Relaxed structures from a DFT study of the reaction O-H* + SiMe3(NMe2) → O-SiMe3* + HNMe2 (first ligand exchange) on α-cristobalite SiO2(101) with 4.9 single silanols per nm²

They can include metastable forms and reference structures, such as a clean host or a free molecule. Learned potentials proposed many of the starting structures, and made any amorphous part.

A slab (C3H24O64Si33), relaxed in r2SCAN+rVV10 with the first 40 atoms held:
124
Lattice="12.8567 0 0 -2.0524 12.6918 0 0 0 27.5" pbc="T T F"
H 7.08 2.814 6
H 3.353 5.987 6
H -0.375 9.16 6
H 8.755 12.333 6
H 1.73 0.184 6.474
H 10.859 3.357 6.474
H 7.132 6.53 6.474
H 3.405 9.703 6.474
O 5.86 1.102 7.332
O 2.133 4.275 7.332
O 11.262 7.448 7.332
O 7.535 10.621 7.332
Si 6.589 2.542 7.355
Si 2.862 5.715 7.355
Si -0.866 8.888 7.355
Si 8.264 12.061 7.355
Si 2.254 0.294 7.843
O 9.266 0.518 7.774
Si 11.383 3.467 7.843
O 5.539 3.691 7.774
Si 7.656 6.64 7.843
O 1.812 6.864 7.774
Si 3.929 9.813 7.843
O 10.942 10.037 7.774
O 0 2.816 7.898
O 9.129 5.989 7.898
O 5.402 9.162 7.898
O 1.675 12.335 7.898
Si 5.232 0.017 8.345
O 2.383 1.84 8.29
Si 1.505 3.19 8.345
O 11.512 5.013 8.29
Si 10.634 6.363 8.345
O 7.785 8.186 8.29
Si 6.907 9.536 8.345
O 4.058 11.358 8.29
O 7.806 2.577 8.414
O 4.078 5.75 8.414
O 0.351 8.923 8.414
O 9.48 12.096 8.414
Si 10.774 11.237 8.848
Si 9.108 1.719 8.853
O 10.408 2.677 8.864
Si 5.378 4.894 8.853
O 6.681 5.848 8.863
Si 1.65 8.065 8.853
O 2.952 9.02 8.864
O -0.775 12.188 8.866
O 5.255 0.63 9.84
O 1.525 3.821 9.83
O 10.666 7.009 9.821
O 6.93 10.182 9.821
O 10.525 10.654 10.332
O 8.935 1.15 10.354
O 5.193 4.334 10.358
O 1.46 7.488 10.351
O 9.222 5.327 11.219
O 5.473 8.519 11.231
Si 4.608 0.4 11.3
O 0.107 2.136 11.261
Si 0.87 3.564 11.278
Si 9.995 6.749 11.258
Si 6.264 9.935 11.264
O 1.733 11.698 11.292
O 3.618 1.635 11.63
O -0.155 4.764 11.624
O 8.964 7.941 11.597
O 5.251 11.14 11.612
Si 9.414 1.358 11.889
Si 5.682 4.549 11.888
Si 1.935 7.699 11.884
Si 11.049 10.824 11.851
O -0.342 10.17 11.988
O 10.884 0.741 12.139
O 7.152 3.932 12.123
O 3.41 7.091 12.126
O 9.535 2.925 12.265
O 5.798 6.115 12.271
O 2.041 9.26 12.277
O -1.66 12.383 12.252
O 5.767 0.401 12.429
Si 12.438 1.081 12.384
O 2.033 3.595 12.404
Si 8.7 4.3 12.365
O 11.153 6.766 12.389
Si 4.951 7.486 12.37
O 7.429 9.937 12.386
Si 1.167 10.619 12.361
Si 8.738 9.062 12.746
O 8.352 0.595 12.832
Si 3.374 2.766 12.762
O 4.635 3.773 12.845
Si -0.382 5.907 12.75
O 0.891 6.901 12.832
O 10.021 10.046 12.832
Si 5.058 12.252 12.781
O 8.918 5.002 13.822
O 5.145 8.19 13.83
O 1.264 11.274 13.822
O -0.178 1.73 13.86
H 0.734 1.706 14.179
O 3.037 2.081 14.202
H 9.812 4.936 14.184
O -0.733 5.221 14.186
H 6.046 8.184 14.181
O 8.395 8.337 14.162
H 4.857 10.577 14.236
O 4.9 11.539 14.225
H 8.724 7.44 14.29
H -0.281 4.403 14.414
H 3.632 1.394 14.518
H 1.31 8.39 15.119
H -1.259 10.051 15.176
H 2.889 9.136 15.356
Si 1.078 10.837 15.418
H -1.215 11.766 15.577
C 1.845 9.162 15.677
C -0.746 10.8 15.784
H 2.959 12.313 16.022
H 3.459 0.404 16.411
C 1.95 12.147 16.411
H 1.815 8.884 16.734
H -0.934 10.559 16.833
H 2.046 11.844 17.456

A slab (C3H24O64Si33), relaxed in r2SCAN+rVV10 with the first 40 atoms held:
124
Lattice="12.8567 0 0 -2.0524 12.6918 0 0 0 27.5" pbc="T T F"
H 7.08 2.814 6
H 3.353 5.987 6
H -0.375 9.16 6
H 8.755 12.333 6
H 1.73 0.184 6.474
H 10.859 3.357 6.474
H 7.132 6.53 6.474
H 3.405 9.703 6.474
O 5.86 1.102 7.332
O 2.133 4.275 7.332
O 11.262 7.448 7.332
O 7.535 10.621 7.332
Si 6.589 2.542 7.355
Si 2.862 5.715 7.355
Si -0.866 8.888 7.355
Si 8.264 12.061 7.355
Si 2.254 0.295 7.843
O 9.267 0.518 7.773
Si 11.383 3.467 7.843
O 5.539 3.691 7.773
Si 7.656 6.64 7.843
O 1.812 6.864 7.773
Si 3.929 9.813 7.843
O 10.941 10.037 7.773
O 0 2.816 7.898
O 9.129 5.989 7.898
O 5.402 9.162 7.898
O 1.675 12.335 7.898
Si 5.232 0.017 8.345
O 2.383 1.84 8.29
Si 1.505 3.19 8.345
O 11.512 5.013 8.29
Si 10.634 6.363 8.345
O 7.785 8.186 8.29
Si 6.907 9.536 8.345
O 4.058 11.358 8.29
O 7.806 2.577 8.414
O 4.078 5.75 8.414
O 0.351 8.923 8.414
O 9.481 12.096 8.414
Si 9.104 1.72 8.848
Si 5.381 4.895 8.849
Si 10.774 11.238 8.848
O 10.409 2.672 8.864
O 6.682 5.85 8.862
Si 1.649 8.065 8.853
O 2.952 9.019 8.864
O -0.773 12.187 8.867
O 5.254 0.614 9.847
O 1.542 3.799 9.84
O 10.681 7.012 9.819
O 6.934 10.183 9.821
O 8.884 1.153 10.341
O 1.454 7.486 10.35
O 10.522 10.671 10.34
O 5.213 4.327 10.351
O 9.274 5.297 11.207
O 5.491 8.512 11.228
Si 4.631 0.386 11.318
O 0.129 2.11 11.271
Si 0.906 3.531 11.296
Si 10.028 6.728 11.26
Si 6.282 9.925 11.27
O 1.768 11.677 11.338
O -0.128 4.726 11.636
O 8.983 7.905 11.611
O 5.27 11.126 11.634
O 3.643 1.62 11.653
Si 9.418 1.336 11.857
Si 5.718 4.547 11.874
Si 1.949 7.672 11.881
Si 11.052 10.813 11.858
O 10.884 0.681 12.001
O -0.334 10.166 11.968
O 7.189 3.927 12.109
O 3.429 7.068 12.089
O 9.569 2.895 12.26
O 5.834 6.113 12.255
O 2.042 9.228 12.3
O -1.672 12.36 12.32
O 5.8 0.394 12.437
Si 12.409 1.057 12.36
O 2.061 3.555 12.429
Si 8.741 4.276 12.355
O 11.193 6.748 12.383
Si 4.965 7.47 12.356
O 7.456 9.913 12.382
Si 1.173 10.59 12.38
O 8.387 0.582 12.839
Si 3.421 2.756 12.787
O 4.671 3.78 12.83
Si -0.355 5.872 12.757
O 0.926 6.855 12.836
Si 8.756 9.03 12.753
O 10.043 10.012 12.841
Si 5.089 12.245 12.797
O 12.541 1.764 13.822
O 8.961 4.983 13.81
O 5.12 8.16 13.825
O 1.238 11.207 13.862
H 9.864 4.941 14.156
O -0.716 5.177 14.186
H 6.018 8.204 14.18
O 8.417 8.309 14.172
O 3.197 2.095 14.254
H 8.695 7.391 14.271
H 4.709 10.632 14.287
O 4.969 11.557 14.255
H -0.32 4.317 14.363
H 0.176 1.285 14.496
H 3.885 1.493 14.549
H -0.849 9.022 14.67
H -1.546 11.922 15.093
H 0.727 8.388 15.158
C -0.037 9.132 15.395
Si 0.654 10.858 15.379
H 1.743 0.424 15.579
C -0.687 12.103 15.745
H -0.443 8.888 16.38
H 2.842 10.282 16.363
H 2.563 12.017 16.452
C 2.081 11.042 16.554
H -1.033 12.031 16.778
H 1.758 10.934 17.592
